Relaxed surfaces of HO7Cd4Hg3Cl (C2/m)

Miller indices refer to the conventional cell with roughly a = 6.0 Å, b = 3.5 Å, c = 46.4 Å, beta = 92.0°. A slab's termination, or an adsorbate's site, needn't be the most stable one. Unless it was free, the lattice is the bulk crystal's, which may come from another functional.

A (001) slab (8 Cd, 2 Cl, 2 H, 6 Hg and 14 O atoms), relaxed in r2SCAN+rVV10 with the first 26 atoms held:
32
Lattice="3.4742 0 0 1.7285 3.0136 0 0 0 57.7545" pbc="T T F"
Hg 1.825 1.057 11.793
O 2.547 1.475 13.601
Cd 4.296 2.489 14.763
O 0.846 0.49 15.929
Hg 1.616 0.936 17.714
O 2.388 1.383 19.498
Cd 4.14 2.398 20.664
O 0.688 0.398 21.828
Hg 1.436 0.832 23.623
O 2.178 1.262 25.42
Cd 3.929 2.276 26.587
O 0.464 0.269 27.701
H 0.461 0.267 28.667
H 2.194 1.271 29.088
O 2.191 1.269 30.054
Cd 3.929 2.276 31.167
O 0.477 0.276 32.334
Hg 1.219 0.706 34.132
O 1.967 1.139 35.927
Cd 3.718 2.153 37.09
O 0.267 0.155 38.257
Hg 1.039 0.602 40.041
O 1.809 1.048 41.825
Cd 3.561 2.063 42.991
O 0.108 0.063 44.153
Hg 0.83 0.481 45.961
Cl 2.835 1.642 7.19
Cd 4.571 2.648 8.806
O 1.122 0.65 9.975
O 1.533 0.888 47.779
Cd 3.286 1.903 48.949
Cl 5.022 2.909 50.564

A (001) slab (16 Cd, 4 Cl, 4 H, 12 Hg and 28 O atoms), relaxed in r2SCAN+rVV10 with the first 34 atoms held:
64
Lattice="3.4742 0 0 1.7285 3.0136 0 0 0 104.172" pbc="T T F"
H 0.461 0.267 28.667
H 2.194 1.271 29.088
O 2.191 1.269 30.054
Cd 3.929 2.276 31.167
O 0.477 0.276 32.334
Hg 1.219 0.706 34.132
O 1.967 1.139 35.927
Cd 3.718 2.153 37.09
O 0.267 0.155 38.257
Hg 1.039 0.602 40.041
O 1.809 1.048 41.825
Cd 3.561 2.063 42.991
O 0.108 0.063 44.153
Hg 0.83 0.481 45.961
O 1.533 0.888 47.779
Cd 3.286 1.903 48.949
Cl 5.022 2.909 50.564
Cl 1.561 0.904 53.608
Cd 3.297 1.91 55.223
O 5.051 2.926 56.393
Hg 0.551 0.319 58.211
O 1.273 0.737 60.019
Cd 3.022 1.751 61.181
O 4.774 2.766 62.347
Hg 0.342 0.198 64.131
O 1.114 0.645 65.915
Cd 2.866 1.66 67.082
O 4.617 2.674 68.245
Hg 0.162 0.094 70.04
O 0.904 0.524 71.838
Cd 2.655 1.538 73.005
O 4.392 2.544 74.118
H 4.39 2.543 75.084
H 0.92 0.533 75.505
Cl 2.835 1.642 7.19
Cd 4.571 2.648 8.806
O 1.122 0.65 9.975
Hg 1.825 1.057 11.793
O 2.547 1.475 13.601
Cd 4.296 2.489 14.763
O 0.846 0.49 15.929
Hg 1.616 0.936 17.714
O 2.388 1.383 19.498
Cd 4.14 2.398 20.664
O 0.688 0.398 21.828
Hg 1.436 0.832 23.623
O 2.178 1.262 25.42
Cd 3.929 2.276 26.587
O 0.464 0.269 27.701
O 0.917 0.531 76.471
Cd 2.655 1.538 77.585
O 4.406 2.552 78.752
Hg 5.147 2.982 80.549
O 0.693 0.401 82.344
Cd 2.444 1.416 83.508
O 4.196 2.431 84.674
Hg 4.967 2.877 86.458
O 0.535 0.31 88.243
Cd 2.287 1.325 89.409
O 4.037 2.338 90.571
Hg 4.759 2.757 92.379
O 0.259 0.15 94.197
Cd 2.012 1.166 95.366
Cl 3.749 2.171 96.982
